Relaxed structures from a DFT study of these cases:
- a layer of atomic O on the Al/Ni-terminated NiAl(110) surface; 5.7 O atoms/nm²
- subsurface interstitial O under the Al/Ni-terminated NiAl(110) surface
- inward diffusion of O at the Al/Ni-terminated NiAl(110) surface
- outward diffusion of O at the Al/Ni-terminated NiAl(110) surface
- the transition state for diffusion of O into the Al/Ni-terminated NiAl(110) surface

They can include metastable forms, forms that only their symmetry keeps from distorting, and reference structures, such as a clean host or a free molecule. Many lattices were held, and may come from another functional. Learned potentials proposed many of the starting structures, and made any amorphous part.

A slab (36 Al, 36 Ni and 4 O atoms), relaxed in rev-vdW-DF2 with the first 24 atoms held:
76
Lattice="8.6358 0 0 -2.8786 8.1419 0 0 0 23.7" pbc="T T F"
Ni 0 0 5.5
Al 6.237 0.678 5.5
Ni 3.838 1.357 5.5
Al 1.439 2.035 5.5
Ni -0.96 2.714 5.5
Al 5.277 3.392 5.5
Ni 2.879 4.071 5.5
Al 0.48 4.75 5.5
Ni -1.919 5.428 5.5
Al 4.318 6.106 5.5
Ni 1.919 6.785 5.5
Al -0.48 7.463 5.5
Al 4.318 0 7.535
Ni 1.919 0.678 7.535
Al -0.48 1.357 7.535
Ni 5.757 2.035 7.535
Al 3.358 2.714 7.535
Ni 0.959 3.392 7.535
Al -1.439 4.071 7.535
Ni 4.798 4.75 7.535
Al 2.399 5.428 7.535
Ni 0 6.106 7.535
Al -2.399 6.785 7.535
Ni 3.838 7.463 7.535
Ni 0.017 0.01 9.556
Al 6.246 0.672 9.569
Ni 3.839 1.337 9.559
Al 1.448 2.045 9.559
Ni -0.954 2.707 9.574
Al 5.282 3.385 9.561
Ni 2.886 4.091 9.563
Al 0.479 4.752 9.565
Ni 6.702 5.429 9.559
Al 4.316 6.127 9.563
Ni 1.918 6.788 9.573
Al -0.475 7.454 9.562
Ni 1.956 0.682 11.557
Al -0.455 1.355 11.625
Ni 5.806 2.02 11.589
Al 3.376 2.715 11.578
Ni 0.976 3.405 11.591
Al -1.425 4.078 11.604
Ni 4.795 4.777 11.552
Al 2.4 5.445 11.629
Ni -0.002 6.107 11.602
Al -2.388 6.795 11.607
Ni 3.864 7.478 11.636
Al 1.463 8.14 11.636
Al 5.287 3.397 13.52
Ni 3.847 1.402 13.642
Al 1.443 2.036 13.584
Ni 2.876 4.037 13.623
Al 0.482 4.744 13.618
Al 4.313 6.117 13.626
Al -0.47 7.473 13.594
Al 6.245 0.677 13.658
Ni -0.937 2.736 13.699
Ni 6.709 5.439 13.655
Ni -2.839 8.125 13.702
Ni 1.902 6.775 13.791
Ni 4.792 4.657 15.408
Ni 1.833 0.67 15.459
Ni 5.748 2.168 15.484
Ni 0.791 3.291 15.535
Ni 0.085 6.152 15.515
Ni 3.694 7.388 15.622
Al 4.328 0.037 15.853
Al 8.049 1.336 15.866
Al 7.133 4.072 15.931
Al 2.399 5.378 15.854
Al 6.166 6.733 15.983
Al 3.439 2.76 16.186
O 3.207 1.089 16.789
O 2.17 3.865 16.812
O -1.307 5.642 16.815
O 5.2 7.967 16.851

A slab (36 Al, 36 Ni and 4 O atoms), relaxed in rev-vdW-DF2 with the first 24 atoms held:
76
Lattice="8.6358 0 0 -2.8786 8.1419 0 0 0 23.7" pbc="T T F"
Ni 0 0 5.5
Al 6.237 0.678 5.5
Ni 3.838 1.357 5.5
Al 1.439 2.035 5.5
Ni -0.96 2.714 5.5
Al 5.277 3.392 5.5
Ni 2.879 4.071 5.5
Al 0.48 4.75 5.5
Ni -1.919 5.428 5.5
Al 4.318 6.106 5.5
Ni 1.919 6.785 5.5
Al -0.48 7.463 5.5
Al 4.318 0 7.535
Ni 1.919 0.678 7.535
Al -0.48 1.357 7.535
Ni 5.757 2.035 7.535
Al 3.358 2.714 7.535
Ni 0.959 3.392 7.535
Al -1.439 4.071 7.535
Ni 4.798 4.75 7.535
Al 2.399 5.428 7.535
Ni 0 6.106 7.535
Al -2.399 6.785 7.535
Ni 3.838 7.463 7.535
Al 6.239 0.668 9.564
Ni 3.844 1.353 9.565
Al 1.438 2.032 9.562
Ni 7.668 2.71 9.567
Al 5.269 3.399 9.56
Ni 2.869 4.08 9.569
Al 0.471 4.748 9.562
Ni 6.711 5.439 9.562
Al 4.312 6.107 9.567
Ni 1.911 6.778 9.555
Al -0.482 7.465 9.563
Ni -2.874 8.134 9.566
Ni 1.934 0.67 11.594
Al 8.159 1.341 11.609
Ni 5.752 2.033 11.564
Al 3.342 2.71 11.597
Ni 0.928 3.387 11.58
Al 7.172 4.079 11.599
Ni 4.744 4.751 11.6
Al 2.37 5.433 11.626
Ni -0.034 6.103 11.577
Al 6.222 6.782 11.636
Ni 3.828 7.445 11.606
Al 1.438 8.129 11.612
Al 6.258 0.674 13.574
Ni 3.846 1.361 13.648
Al 1.446 2.034 13.593
Ni -0.955 2.734 13.617
Al 5.26 3.398 13.578
Al 0.467 4.769 13.595
Al 4.31 6.116 13.639
Al -0.476 7.45 13.604
Ni 0.046 0.02 13.736
Ni 2.841 4.045 13.671
Ni 6.693 5.391 13.705
Ni 1.905 6.805 13.732
Ni 5.789 2.055 15.401
Ni 1.823 0.636 15.51
Ni 1.038 3.432 15.45
Ni 4.869 4.728 15.521
Ni 0.175 6.168 15.539
Ni 3.863 7.54 15.562
Al 4.429 0.048 15.928
Al 8.127 1.349 15.9
Al 2.474 5.498 15.877
Al 6.206 6.794 15.895
Al 3.423 2.683 15.974
Al 7.179 4.081 16.067
O 3.239 1.097 16.804
O -0.293 2.912 16.777
O 3.38 4.259 16.819
O -1.282 5.722 16.792

A slab (36 Al, 36 Ni and 4 O atoms), relaxed in rev-vdW-DF2 with the first 24 atoms held:
76
Lattice="8.6358 0 0 -2.8786 8.1419 0 0 0 23.7" pbc="T T F"
Ni 0 0 5.5
Al 6.237 0.678 5.5
Ni 3.838 1.357 5.5
Al 1.439 2.035 5.5
Ni -0.96 2.714 5.5
Al 5.277 3.392 5.5
Ni 2.879 4.071 5.5
Al 0.48 4.75 5.5
Ni -1.919 5.428 5.5
Al 4.318 6.106 5.5
Ni 1.919 6.785 5.5
Al -0.48 7.463 5.5
Al 4.318 0 7.535
Ni 1.919 0.678 7.535
Al -0.48 1.357 7.535
Ni 5.757 2.035 7.535
Al 3.358 2.714 7.535
Ni 0.959 3.392 7.535
Al -1.439 4.071 7.535
Ni 4.798 4.75 7.535
Al 2.399 5.428 7.535
Ni 0 6.106 7.535
Al -2.399 6.785 7.535
Ni 3.838 7.463 7.535
Ni -0.005 0.011 9.558
Al 6.235 0.694 9.567
Ni 3.833 1.349 9.561
Al 1.443 2.033 9.56
Ni -0.942 2.714 9.566
Al 5.29 3.376 9.566
Ni 2.89 4.06 9.565
Al 0.482 4.755 9.562
Ni 6.713 5.42 9.575
Al 4.318 6.111 9.559
Ni 1.92 6.805 9.561
Al -0.483 7.459 9.564
Al 4.308 0.008 11.628
Ni 1.911 0.676 11.578
Al -0.476 1.357 11.634
Ni 5.779 2.03 11.647
Al 3.378 2.697 11.607
Ni 0.991 3.39 11.577
Al -1.427 4.061 11.624
Ni 4.816 4.735 11.557
Al 2.392 5.437 11.57
Ni -0.015 6.111 11.6
Al 6.232 6.796 11.609
Ni 3.81 7.49 11.571
Al 4.309 6.122 13.515
Al 1.445 2.021 13.596
Al 5.298 3.388 13.634
Ni 2.889 4.089 13.58
Al 0.466 4.744 13.59
Al -0.49 7.47 13.616
Al 6.234 0.673 13.655
Ni 3.824 1.382 13.742
Ni -0.922 2.714 13.742
Ni -1.922 5.444 13.662
Ni 1.88 6.726 13.652
Ni 5.748 8.128 13.708
Ni 0.891 3.366 15.45
Ni 4.752 4.851 15.395
Ni 2.038 0.721 15.537
Ni 0.121 6.137 15.525
Ni 3.803 7.332 15.483
Ni 5.62 1.984 15.618
Al 3.375 2.768 15.824
Al 1.477 8.101 15.767
Al 2.424 5.425 15.902
Al 8.084 1.312 15.982
Al 7.113 4.064 15.968
Al 6.116 6.745 16.186
O 0.622 0.255 16.822
O 2.255 3.837 16.763
O -1.268 5.625 16.807
O 7.117 2.523 16.871

A slab (36 Al, 36 Ni and 4 O atoms), relaxed in rev-vdW-DF2 with the first 24 atoms held:
76
Lattice="8.6358 0 0 -2.8786 8.1419 0 0 0 23.7" pbc="T T F"
Ni 0 0 5.5
Al 6.237 0.678 5.5
Ni 3.838 1.357 5.5
Al 1.439 2.035 5.5
Ni -0.96 2.714 5.5
Al 5.277 3.392 5.5
Ni 2.879 4.071 5.5
Al 0.48 4.75 5.5
Ni -1.919 5.428 5.5
Al 4.318 6.106 5.5
Ni 1.919 6.785 5.5
Al -0.48 7.463 5.5
Al 4.318 0 7.535
Ni 1.919 0.678 7.535
Al -0.48 1.357 7.535
Ni 5.757 2.035 7.535
Al 3.358 2.714 7.535
Ni 0.959 3.392 7.535
Al -1.439 4.071 7.535
Ni 4.798 4.75 7.535
Al 2.399 5.428 7.535
Ni 0 6.106 7.535
Al -2.399 6.785 7.535
Ni 3.838 7.463 7.535
Ni 0.004 0.008 9.565
Al 6.239 0.682 9.567
Ni 3.837 1.357 9.559
Al 1.441 2.036 9.562
Ni -0.952 2.715 9.565
Al 5.284 3.387 9.564
Ni 2.889 4.071 9.56
Al 0.481 4.751 9.563
Ni -1.918 5.424 9.568
Al 4.32 6.112 9.561
Ni 1.922 6.789 9.565
Al -0.48 7.463 9.564
Ni 1.911 0.683 11.589
Al 8.15 1.361 11.631
Ni 5.746 2.026 11.607
Al 3.355 2.71 11.598
Ni 0.964 3.391 11.584
Al -1.435 4.061 11.625
Ni 4.794 4.747 11.575
Al 2.39 5.425 11.596
Ni -0.005 6.102 11.595
Al 6.232 6.789 11.611
Ni 3.816 7.463 11.597
Al 1.429 8.141 11.604
Al 6.248 0.685 13.616
Al 1.43 2.025 13.611
Al 5.29 3.392 13.592
Ni 2.855 4.06 13.64
Al 0.468 4.751 13.613
Al 4.312 6.106 13.582
Al -0.488 7.464 13.601
Ni 3.805 1.358 13.655
Ni -0.93 2.722 13.742
Ni -1.914 5.448 13.652
Ni 1.894 6.766 13.656
Ni 5.757 8.127 13.682
Ni 4.818 4.762 15.44
Ni 2.09 0.718 15.52
Ni 5.683 2.034 15.512
Ni 0.985 3.401 15.497
Ni 0.163 6.189 15.521
Ni 3.799 7.421 15.507
Al 4.396 0.025 15.782
Al 3.426 2.735 15.863
Al 2.467 5.458 15.867
Al 8.035 1.302 16.087
Al 7.092 4.049 16.088
Al 6.142 6.758 16.081
O 0.673 0.242 16.758
O -0.422 2.9 16.835
O 2.461 3.924 16.808
O -1.24 5.679 16.757

A slab (36 Al, 36 Ni and 4 O atoms), relaxed in rev-vdW-DF2 with the first 24 atoms held:
76
Lattice="8.6358 0 0 -2.8786 8.1419 0 0 0 23.7" pbc="T T F"
Ni 0 0 5.5
Al 6.237 0.678 5.5
Ni 3.838 1.357 5.5
Al 1.439 2.035 5.5
Ni -0.96 2.714 5.5
Al 5.277 3.392 5.5
Ni 2.879 4.071 5.5
Al 0.48 4.75 5.5
Ni -1.919 5.428 5.5
Al 4.318 6.106 5.5
Ni 1.919 6.785 5.5
Al -0.48 7.463 5.5
Al 4.318 0 7.535
Ni 1.919 0.678 7.535
Al -0.48 1.357 7.535
Ni 5.757 2.035 7.535
Al 3.358 2.714 7.535
Ni 0.959 3.392 7.535
Al -1.439 4.071 7.535
Ni 4.798 4.75 7.535
Al 2.399 5.428 7.535
Ni 0 6.106 7.535
Al -2.399 6.785 7.535
Ni 3.838 7.463 7.535
Al 5.278 3.39 9.546
Ni 0.014 0.011 9.562
Al 6.242 0.669 9.551
Ni 3.833 1.345 9.558
Al 1.443 2.038 9.57
Ni -0.948 2.712 9.569
Ni 2.878 4.077 9.568
Al 0.479 4.752 9.572
Ni 6.711 5.426 9.56
Al 4.316 6.118 9.55
Ni 1.915 6.788 9.579
Al -0.479 7.459 9.571
Ni 5.763 2.014 11.525
Ni 4.798 4.763 11.533
Ni 1.911 0.667 11.596
Al -0.474 1.357 11.631
Al 3.358 2.706 11.596
Ni 0.977 3.402 11.604
Al -1.427 4.072 11.614
Al 2.396 5.439 11.622
Ni -0.01 6.112 11.62
Al 6.232 6.789 11.612
Ni 3.824 7.457 11.585
Al 1.427 8.133 11.64
Al 6.223 0.716 13.545
Al 5.308 3.344 13.476
Al 1.43 2.033 13.614
Ni 2.892 4.085 13.631
Al 0.48 4.764 13.626
Al 4.336 6.113 13.626
Ni 3.766 1.377 13.689
Ni -0.9 2.744 13.734
Ni -1.925 5.466 13.662
Al -0.481 7.45 13.652
Ni 5.76 8.096 13.695
Ni 1.929 6.717 13.782
Ni 4.918 4.456 15.375
Ni 5.761 2.069 15.528
Ni 0.871 3.375 15.533
Ni 3.658 7.773 15.525
Ni 1.999 0.727 15.555
Ni 0.199 6.152 15.6
Al 4.283 0.097 15.809
Al 8.115 1.401 15.903
Al 3.381 2.716 15.909
Al -1.424 4.056 15.905
Al 2.648 5.495 15.959
Al 6.02 6.696 16.209
O 4.321 6.092 16.535
O 0.534 0.227 16.778
O 2.311 3.918 16.765
O -1.299 5.629 16.78

A slab (36 Al, 36 Ni and 4 O atoms), relaxed in rev-vdW-DF2 with the first 24 atoms held:
76
Lattice="8.6358 0 0 -2.8786 8.1419 0 0 0 23.7" pbc="T T F"
Ni 0 0 5.5
Al 6.237 0.678 5.5
Ni 3.838 1.357 5.5
Al 1.439 2.035 5.5
Ni -0.96 2.714 5.5
Al 5.277 3.392 5.5
Ni 2.879 4.071 5.5
Al 0.48 4.75 5.5
Ni -1.919 5.428 5.5
Al 4.318 6.106 5.5
Ni 1.919 6.785 5.5
Al -0.48 7.463 5.5
Al 4.318 0 7.535
Ni 1.919 0.678 7.535
Al -0.48 1.357 7.535
Ni 5.757 2.035 7.535
Al 3.358 2.714 7.535
Ni 0.959 3.392 7.535
Al -1.439 4.071 7.535
Ni 4.798 4.75 7.535
Al 2.399 5.428 7.535
Ni 0 6.106 7.535
Al -2.399 6.785 7.535
Ni 3.838 7.463 7.535
Al 6.238 0.68 9.567
Ni 3.839 1.356 9.562
Al 1.437 2.03 9.563
Ni -0.956 2.721 9.565
Al 5.276 3.393 9.564
Ni 2.876 4.072 9.561
Al 0.474 4.755 9.567
Ni 6.712 5.429 9.567
Al 4.318 6.104 9.563
Ni 1.927 6.786 9.557
Al -0.48 7.46 9.568
Ni -2.877 8.135 9.563
Ni 1.91 0.666 11.598
Al 8.146 1.351 11.609
Ni 5.727 2.036 11.596
Al 3.341 2.706 11.594
Ni 0.932 3.383 11.578
Al 7.181 4.07 11.625
Ni 4.764 4.738 11.601
Al 2.375 5.424 11.595
Ni -0.025 6.106 11.616
Al 6.227 6.778 11.626
Ni 3.818 7.445 11.592
Al 1.425 8.134 11.6
Al 6.252 0.68 13.568
Al 1.443 2.026 13.6
Al 5.288 3.4 13.613
Ni 2.855 4.063 13.628
Al 0.47 4.753 13.608
Al 4.327 6.107 13.606
Al -0.477 7.466 13.63
Ni 0.012 0.008 13.68
Ni 3.837 1.365 13.658
Ni -0.948 2.705 13.669
Ni 6.707 5.433 13.725
Ni 1.92 6.776 13.659
Ni 2.137 0.767 15.543
Ni 5.779 1.998 15.472
Ni 1.088 3.427 15.455
Ni 4.901 4.796 15.519
Ni 0.223 6.183 15.545
Ni 3.841 7.498 15.475
Al 4.437 0.042 15.8
Al 3.474 2.742 15.841
Al 2.499 5.474 15.839
Al -1.435 4.079 16.032
Al -2.378 6.8 16.038
Al 8.106 1.327 16.094
O 0.719 0.261 16.788
O -0.264 2.956 16.768
O 3.448 4.274 16.801
O -1.2 5.681 16.79

A slab (36 Al, 36 Ni and 4 O atoms), relaxed in rev-vdW-DF2 with the first 24 atoms held:
76
Lattice="8.6358 0 0 -2.8786 8.1419 0 0 0 23.7" pbc="T T F"
Ni 0 0 5.5
Al 6.237 0.678 5.5
Ni 3.838 1.357 5.5
Al 1.439 2.035 5.5
Ni -0.96 2.714 5.5
Al 5.277 3.392 5.5
Ni 2.879 4.071 5.5
Al 0.48 4.75 5.5
Ni -1.919 5.428 5.5
Al 4.318 6.106 5.5
Ni 1.919 6.785 5.5
Al -0.48 7.463 5.5
Al 4.318 0 7.535
Ni 1.919 0.678 7.535
Al -0.48 1.357 7.535
Ni 5.757 2.035 7.535
Al 3.358 2.714 7.535
Ni 0.959 3.392 7.535
Al -1.439 4.071 7.535
Ni 4.798 4.75 7.535
Al 2.399 5.428 7.535
Ni 0 6.106 7.535
Al -2.399 6.785 7.535
Ni 3.838 7.463 7.535
Ni 0.005 0.014 9.547
Al 6.237 0.676 9.563
Ni 3.822 1.343 9.562
Al 1.442 2.037 9.57
Ni -0.953 2.714 9.557
Al 5.276 3.385 9.555
Ni 2.884 4.075 9.568
Al 0.482 4.756 9.574
Ni 6.712 5.416 9.552
Al 4.316 6.115 9.561
Ni 1.913 6.788 9.584
Al -0.483 7.456 9.572
Al 4.321 0.005 11.625
Ni 1.91 0.658 11.615
Al 8.143 1.387 11.603
Ni 5.724 2.021 11.574
Al 3.364 2.707 11.603
Ni 0.995 3.401 11.597
Al -1.413 4.038 11.593
Ni 4.825 4.752 11.562
Al 2.405 5.433 11.608
Ni -0.007 6.125 11.644
Al -2.398 6.792 11.58
Ni 3.825 7.471 11.612
Ni 8.512 0.146 13.604
Al 6.207 0.708 13.633
Al 1.467 2.053 13.63
Al 5.307 3.367 13.597
Ni 2.917 4.073 13.626
Al 0.527 4.747 13.646
Ni 6.755 5.258 13.572
Al 4.331 6.108 13.583
Al -0.353 7.517 13.65
Ni 3.819 1.423 13.73
Ni 1.933 6.734 13.711
Ni -0.886 2.735 13.778
O -1.807 7.001 14.575
Ni 4.873 4.78 15.435
Ni 3.845 7.422 15.525
Ni 5.828 2.086 15.615
Ni 0.909 3.357 15.564
Ni 2.187 0.881 15.663
Ni 0.351 6.138 15.668
Al 4.458 0.069 15.805
Al 8.135 1.348 15.928
Al -1.425 4.075 15.937
Al 2.58 5.425 15.929
Al 3.527 2.805 15.951
Al 6.195 6.766 16.287
O 0.692 0.332 16.819
O 2.342 3.866 16.824
O -1.147 5.623 16.823

A slab (36 Al, 36 Ni and 4 O atoms), relaxed in rev-vdW-DF2 with the first 24 atoms held:
76
Lattice="8.6358 0 0 -2.8786 8.1419 0 0 0 23.7" pbc="T T F"
Ni 0 0 5.5
Al 6.237 0.678 5.5
Ni 3.838 1.357 5.5
Al 1.439 2.035 5.5
Ni -0.96 2.714 5.5
Al 5.277 3.392 5.5
Ni 2.879 4.071 5.5
Al 0.48 4.75 5.5
Ni -1.919 5.428 5.5
Al 4.318 6.106 5.5
Ni 1.919 6.785 5.5
Al -0.48 7.463 5.5
Al 4.318 0 7.535
Ni 1.919 0.678 7.535
Al -0.48 1.357 7.535
Ni 5.757 2.035 7.535
Al 3.358 2.714 7.535
Ni 0.959 3.392 7.535
Al -1.439 4.071 7.535
Ni 4.798 4.75 7.535
Al 2.399 5.428 7.535
Ni 0 6.106 7.535
Al -2.399 6.785 7.535
Ni 3.838 7.463 7.535
Ni 2.897 4.058 9.541
Ni 1.915 6.801 9.546
Ni 8.628 0.006 9.568
Al 6.237 0.691 9.575
Ni 3.829 1.354 9.551
Al 1.438 2.033 9.567
Ni -0.944 2.715 9.598
Al 5.285 3.386 9.585
Al 0.481 4.748 9.556
Ni 6.711 5.421 9.578
Al 4.322 6.101 9.568
Al -0.489 7.466 9.554
Al 2.387 5.467 11.529
Ni 1.907 0.663 11.591
Al -0.479 1.359 11.646
Al 3.37 2.69 11.598
Ni 0.963 3.392 11.592
Al 7.199 4.057 11.629
Ni 4.819 4.745 11.65
Ni -0.026 6.12 11.564
Al 6.227 6.794 11.608
Ni 3.844 7.476 11.589
Al 1.439 8.128 11.604
Ni 5.735 2.026 11.65
Ni 2.683 4.14 13.408
Al 6.271 0.657 13.63
Al 1.479 2.022 13.623
Al 0.424 4.763 13.598
Ni 6.708 5.449 13.617
Al 4.338 6.123 13.642
Al -0.471 7.446 13.613
Ni 3.883 1.238 13.652
Al 5.365 3.362 13.686
Ni 1.947 6.742 13.657
Ni -2.841 8.136 13.72
Ni -0.897 2.691 13.781
O 3.998 3.831 14.818
Ni 2.183 0.758 15.535
Ni 0.932 3.428 15.534
Ni 0.171 6.158 15.504
Ni 3.891 7.453 15.548
Ni 5.941 1.88 15.652
Al 4.448 0.005 15.836
Ni 5.086 5.049 15.822
Al -1.336 3.993 15.897
Al -0.405 1.386 15.964
Al 2.509 5.496 15.954
Al -2.249 7.017 16.016
Al 3.485 2.661 16.133
O 2.39 3.916 16.826
O -1.868 5.456 16.812
O 0.763 0.409 16.915

A slab (36 Al, 36 Ni and 4 O atoms), relaxed in rev-vdW-DF2 with the first 24 atoms held:
76
Lattice="8.6358 0 0 -2.8786 8.1419 0 0 0 23.7" pbc="T T F"
Ni 0 0 5.5
Al 6.237 0.678 5.5
Ni 3.838 1.357 5.5
Al 1.439 2.035 5.5
Ni -0.96 2.714 5.5
Al 5.277 3.392 5.5
Ni 2.879 4.071 5.5
Al 0.48 4.75 5.5
Ni -1.919 5.428 5.5
Al 4.318 6.106 5.5
Ni 1.919 6.785 5.5
Al -0.48 7.463 5.5
Al 4.318 0 7.535
Ni 1.919 0.678 7.535
Al -0.48 1.357 7.535
Ni 5.757 2.035 7.535
Al 3.358 2.714 7.535
Ni 0.959 3.392 7.535
Al -1.439 4.071 7.535
Ni 4.798 4.75 7.535
Al 2.399 5.428 7.535
Ni 0 6.106 7.535
Al -2.399 6.785 7.535
Ni 3.838 7.463 7.535
Al 1.456 2.045 9.545
Al 0.492 4.756 9.548
Al -0.465 7.461 9.548
Ni 0.021 0.027 9.58
Al 6.253 0.691 9.569
Ni 3.851 1.356 9.559
Ni -0.932 2.719 9.57
Al 5.3 3.387 9.57
Ni 2.905 4.08 9.555
Ni -1.913 5.416 9.595
Al 4.331 6.118 9.564
Ni 1.939 6.799 9.564
Ni 1.968 0.693 11.529
Ni 1.029 3.418 11.537
Al 4.315 0.007 11.623
Al -0.469 1.382 11.633
Ni 5.788 2.03 11.617
Al 3.384 2.705 11.601
Al -1.408 4.045 11.624
Ni 4.803 4.756 11.582
Al 2.424 5.449 11.593
Ni 0.052 6.123 11.56
Al -2.383 6.798 11.571
Ni 3.82 7.473 11.592
O -2.327 6.834 13.475
Al 1.403 2.081 13.588
Ni 2.871 4.103 13.595
Al 0.487 4.686 13.607
Al 4.385 6.177 13.631
Al -0.546 7.431 13.644
Al 6.046 0.652 13.682
Ni 3.671 1.323 13.737
Al 5.167 3.291 13.662
Ni 1.811 6.701 13.693
Ni 7.586 2.686 13.805
Ni 6.783 4.986 13.828
Ni 8.354 0.4 13.876
Ni 4.658 4.771 15.477
Ni 1.881 0.715 15.571
Ni 0.664 3.256 15.571
Ni 0.006 6.065 15.574
Ni 3.642 7.331 15.594
Ni 5.592 1.964 15.698
Al 1.328 8.096 15.818
Al 3.291 2.724 15.859
Al 2.316 5.337 15.867
Al 7.902 1.28 16.105
Al 6.977 3.972 16.068
Al 5.875 6.631 16.533
O 2.124 3.773 16.777
O 0.512 0.199 16.881
O -1.358 5.573 16.893

A slab (36 Al, 36 Ni and 4 O atoms), relaxed in rev-vdW-DF2 with the first 24 atoms held:
76
Lattice="8.6358 0 0 -2.8786 8.1419 0 0 0 23.7" pbc="T T F"
Ni 0 0 5.5
Al 6.237 0.678 5.5
Ni 3.838 1.357 5.5
Al 1.439 2.035 5.5
Ni -0.96 2.714 5.5
Al 5.277 3.392 5.5
Ni 2.879 4.071 5.5
Al 0.48 4.75 5.5
Ni -1.919 5.428 5.5
Al 4.318 6.106 5.5
Ni 1.919 6.785 5.5
Al -0.48 7.463 5.5
Al 4.318 0 7.535
Ni 1.919 0.678 7.535
Al -0.48 1.357 7.535
Ni 5.757 2.035 7.535
Al 3.358 2.714 7.535
Ni 0.959 3.392 7.535
Al -1.439 4.071 7.535
Ni 4.798 4.75 7.535
Al 2.399 5.428 7.535
Ni 0 6.106 7.535
Al -2.399 6.785 7.535
Ni 3.838 7.463 7.535
Al 6.245 0.69 9.539
Al 4.325 6.104 9.543
Ni 0.012 0.01 9.555
Ni 3.836 1.39 9.582
Al 1.447 2.045 9.567
Ni -0.944 2.722 9.569
Al 5.286 3.394 9.55
Ni 2.891 4.071 9.589
Al 0.49 4.75 9.571
Ni -1.908 5.427 9.562
Ni 1.938 6.762 9.583
Al -0.474 7.461 9.557
Al 4.318 0.002 11.511
Ni 5.839 2.063 11.546
Ni 4.823 4.756 11.534
Ni 3.896 7.492 11.51
Ni 1.883 0.653 11.56
Al -0.477 1.361 11.631
Ni 0.974 3.394 11.594
Al -1.435 4.071 11.631
Al 2.395 5.426 11.645
Ni -0.049 6.103 11.596
Al -2.394 6.787 11.609
Al 3.365 2.708 11.667
O 4.4 0.048 13.352
Al 1.307 2.009 13.635
Al 5.26 3.417 13.603
Al 4.296 6.102 13.559
Al 6.17 0.639 13.66
Ni 2.797 4.047 13.702
Al 0.354 4.663 13.655
Ni 6.677 5.479 13.681
Al -0.417 7.507 13.672
Ni 5.709 8.087 13.683
Ni 7.593 2.664 13.773
Ni 1.918 6.34 13.938
Ni 3.583 1.73 14.006
Ni 4.67 4.784 15.464
Ni 1.91 0.688 15.612
Ni 5.652 2.023 15.645
Ni 0.687 3.269 15.589
Ni 0.01 6.121 15.606
Ni 3.682 7.33 15.576
Al 7.948 1.273 15.929
Al 7.001 4.03 15.943
Al 1.376 8.136 15.942
Al 3.341 2.772 16.108
Al 2.342 5.351 16.082
Al 6.038 6.685 16.201
O 0.435 0.208 16.849
O 2.057 3.764 16.907
O -1.375 5.556 16.877

A slab (36 Al, 36 Ni and 4 O atoms), relaxed in rev-vdW-DF2 with the first 24 atoms held:
76
Lattice="8.6358 0 0 -2.8786 8.1419 0 0 0 23.7" pbc="T T F"
Ni 0 0 5.5
Al 6.237 0.678 5.5
Ni 3.838 1.357 5.5
Al 1.439 2.035 5.5
Ni -0.96 2.714 5.5
Al 5.277 3.392 5.5
Ni 2.879 4.071 5.5
Al 0.48 4.75 5.5
Ni -1.919 5.428 5.5
Al 4.318 6.106 5.5
Ni 1.919 6.785 5.5
Al -0.48 7.463 5.5
Al 4.318 0 7.535
Ni 1.919 0.678 7.535
Al -0.48 1.357 7.535
Ni 5.757 2.035 7.535
Al 3.358 2.714 7.535
Ni 0.959 3.392 7.535
Al -1.439 4.071 7.535
Ni 4.798 4.75 7.535
Al 2.399 5.428 7.535
Ni 0 6.106 7.535
Al -2.399 6.785 7.535
Ni 3.838 7.463 7.535
Al 6.255 0.655 9.525
Ni -0.914 2.72 9.545
Ni 0.007 0.02 9.573
Ni 3.837 1.327 9.578
Al 1.454 2.033 9.568
Al 5.278 3.385 9.564
Ni 2.883 4.09 9.566
Al 0.481 4.762 9.569
Ni 6.685 5.426 9.552
Al 4.311 6.127 9.563
Ni 1.906 6.776 9.574
Al -0.493 7.448 9.6
Ni 5.512 1.797 11.433
Ni 1.863 0.703 11.631
Al 3.35 2.72 11.621
Ni 1.036 3.414 11.558
Al -1.417 4.168 11.555
Ni 4.801 4.819 11.57
Al 2.406 5.435 11.622
Al -2.399 6.82 11.628
Ni 3.829 7.493 11.623
Al 8.118 1.407 11.673
Ni 0.007 6.055 11.704
Al 1.357 8.047 11.674
O 6.861 2.674 12.575
Al 5.343 3.351 13.601
Ni 2.932 4.07 13.636
Al 4.328 6.114 13.59
Ni 8.616 0.006 13.695
Al 6.192 0.576 13.714
Al 1.502 2.041 13.667
Al 0.478 4.656 13.717
Ni -1.924 5.537 13.69
Ni 1.876 6.66 13.745
Al -0.478 7.478 13.693
Ni 3.85 1.383 13.759
Ni -0.753 2.568 14.234
Ni 4.836 4.764 15.421
Ni 2.079 0.725 15.616
Ni 5.761 2.002 15.644
Ni 0.169 6.128 15.604
Ni 3.816 7.306 15.595
Ni 0.909 3.255 15.716
Al 1.515 8.131 15.845
Al 3.479 2.745 15.947
Al 2.474 5.349 15.941
Al 7.129 4.032 15.998
Al 8.041 1.199 16.138
Al 6.201 6.698 16.173
O 0.678 0.193 16.89
O 2.345 3.806 16.893
O -1.216 5.573 16.877
